Relaxed crystal structures

Ti16Ge24Si8F (P1), no spin, relaxed in r2SCAN:
{"group": "P1", "cell": {"a": 10.037, "b": 8.631, "c": 8.721, "alpha": 89.92, "beta": 89.96, "gamma": 89.46}, "sites": [["Ti", "1a", 0.1234, 0, 0], ["Ti", "1a", 0.6242, 0.0062, 0.0006], ["Ti", "1a", 0.3792, -0.0048, 0.4992], ["Ti", "1a", 0.8771, -0.0038, 0.5022], ["Ti", "1a", 0.3756, 0.5019, 0.0038], ["Ti", "1a", 0.8758, 0.5026, 0.0015], ["Ti", "1a", 0.1272, 0.5017, 0.5011], ["Ti", "1a", 0.6379, 0.5258, 0.506], ["Ti", "1a", -0.0005, 0.2482, 0.2502], ["Ti", "1a", 0.5035, 0.2349, 0.2451], ["Ti", "1a", 0.001, 0.7517, 0.7519], ["Ti", "1a", 0.5011, 0.7467, 0.748], ["Ti", "1a", 0.2515, 0.7457, 0.2502], ["Ti", "1a", 0.7523, 0.7484, 0.2514], ["Ti", "1a", 0.2497, 0.2504, 0.7523], ["Ti", "1a", 0.7492, 0.2514, 0.7506], ["Ge", "1a", 0.0006, 0.5827, 0.2504], ["Ge", "1a", 0.5043, 0.6091, 0.2419], ["Ge", "1a", 0.0001, 0.419, 0.7494], ["Ge", "1a", 0.5016, 0.4167, 0.7551], ["Ge", "1a", 0.2448, 0.0689, 0.2497], ["Ge", "1a", 0.7546, 0.0878, 0.2491], ["Ge", "1a", 0.2503, 0.9181, 0.7495], ["Ge", "1a", 0.7509, 0.9183, 0.7548], ["Ge", "1a", 0.1002, 0.1558, 0.5103], ["Ge", "1a", 0.6292, 0.1306, 0.5088], ["Ge", "1a", 0.3791, 0.8347, 0.0004], ["Ge", "1a", 0.8798, 0.8349, 0.0054], ["Ge", "1a", 0.3746, 0.1679, 1.0005], ["Ge", "1a", 0.8776, 0.1716, 0.998], ["Ge", "1a", 0.1231, 0.8324, 0.4977], ["Ge", "1a", 0.6238, 0.836, 0.4983], ["Ge", "1a", 0.3705, 0.6706, 0.5055], ["Ge", "1a", 0.8786, 0.6682, 0.5043], ["Ge", "1a", 0.127, 0.3329, 0.0035], ["Ge", "1a", 0.6252, 0.3367, 0.0032], ["Ge", "1a", 0.1304, 0.667, 0.996], ["Ge", "1a", 0.6341, 0.6695, 0.9933], ["Ge", "1a", 0.3185, 0.2909, 0.4768], ["Ge", "1a", 0.8657, 0.3346, 0.4966], ["Si", "1a", -0.0011, 0.9129, 0.2498], ["Si", "1a", 0.5025, 0.9136, 0.2473], ["Si", "1a", -0.0049, 0.0799, 0.7564], ["Si", "1a", 0.496, 0.0946, 0.7518], ["Si", "1a", 0.2457, 0.4269, 0.2435], ["Si", "1a", 0.7528, 0.417, 0.2465], ["Si", "1a", 0.2531, 0.5796, 0.7503], ["Si", "1a", 0.7559, 0.5822, 0.7539], ["F", "1a", 0.5032, 0.3776, 0.4371]]}
